Computed properties of LaSc2F3At6 (Cm)

LaSc2F3At6 was derived from LaFAt2 (R3m; itself a constructed crystal) by replacing 66.7% of the La by Y in an ordered pattern, then replacing Y by Sc.

Method
The geometry is from r2SCAN+D3(BJ) (our DFT code, 620 eV cutoff) under symmetry constraints. Values from the hybrid HSE06+D3(BJ) (our DFT code) follow a separate relaxation.

Computing times, on virtual CPUs of a shared AMD EPYC server
Method | k-points | One run
r2SCAN+D3(BJ) (our DFT code) | 4×4×3 | 81 s on 2 CPUs
MS2 (VASP) | 4×4×3 | not given
DD-RSH-CAM (VASP) | 2×2×2 | not given
HSE06+D3(BJ) (our DFT code) | 2×2×2 | 79 s on 2 CPUs
One run is the wall time to compute the 12-atom cell from scratch, at fixed geometry with those k-points, plus any analysis of its bands, orbitals and charges, which differs between methods. One run of DD-RSH-CAM (VASP) leaves out the run for its permittivity. Semilocal runs correct the energies, forces and stresses of HSE06+D3(BJ) (our DFT code) for a coarse k-mesh, and a single run's time leaves them out.

Spin-orbit coupling splits the 6p bands of At by 2 eV or more, so the gaps, masses and densities of states of a method without it are rough. HSE06+D3(BJ) (our DFT code): In tests on layered crystals, this functional made a layer's own lattice about 1% too small, and put the layers about 3% too close. The HSE06+D3(BJ) k-mesh is coarse, which can put its gap about 0.05 eV off.

Structure
The crystal is monoclinic (Cm). Its primitive cell in POSCAR format:
LaSc2F3At6
1.0
-6.1106 -3.5279 0.0022
6.1146 -3.535 -0.0011
2.0348 1.1748 8.0485
F Sc La At
3 2 1 6
Direct
0.6657 0.6862 0.9994
0.0204 0.3333 0.9998
0.3128 0.9804 0.9994
0.0002 0.0005 0.9996
0.3331 0.6662 0.9996
0.6662 0.3333 0.9996
0.4136 0.3333 0.2786
0.7587 0.9872 0.2768
0.1048 0.6795 0.2768
0.9206 0.6791 0.722
0.2274 0.3333 0.7213
0.5748 0.9875 0.722

Properties
Method | Band gap (eV) | Formation energy (eV/atom) | Volume per atom (Å³) | Bulk modulus (GPa)
r2SCAN+D3(BJ) | 1.62 | −2.371 | 28.96 | n/a
HSE06+D3(BJ) | 2.16 | −2.354 | 27.28 | 35

In r2SCAN+D3(BJ) the gap is direct; the valence edge is mainly At p; the conduction edge is mainly Sc d. BEEF-vdW in the program VASP disagrees on the volume per atom, giving 31.91 Å³. The hybrid DD-RSH-CAM in the program VASP disagrees on the band gap, giving 2.82 eV. Local-orbital optB88-vdW in the program CP2K has no result, as it failed a test of convergence.

Stability
At 0 K, r2SCAN+D3(BJ) finds no imaginary vibration at the zone centre.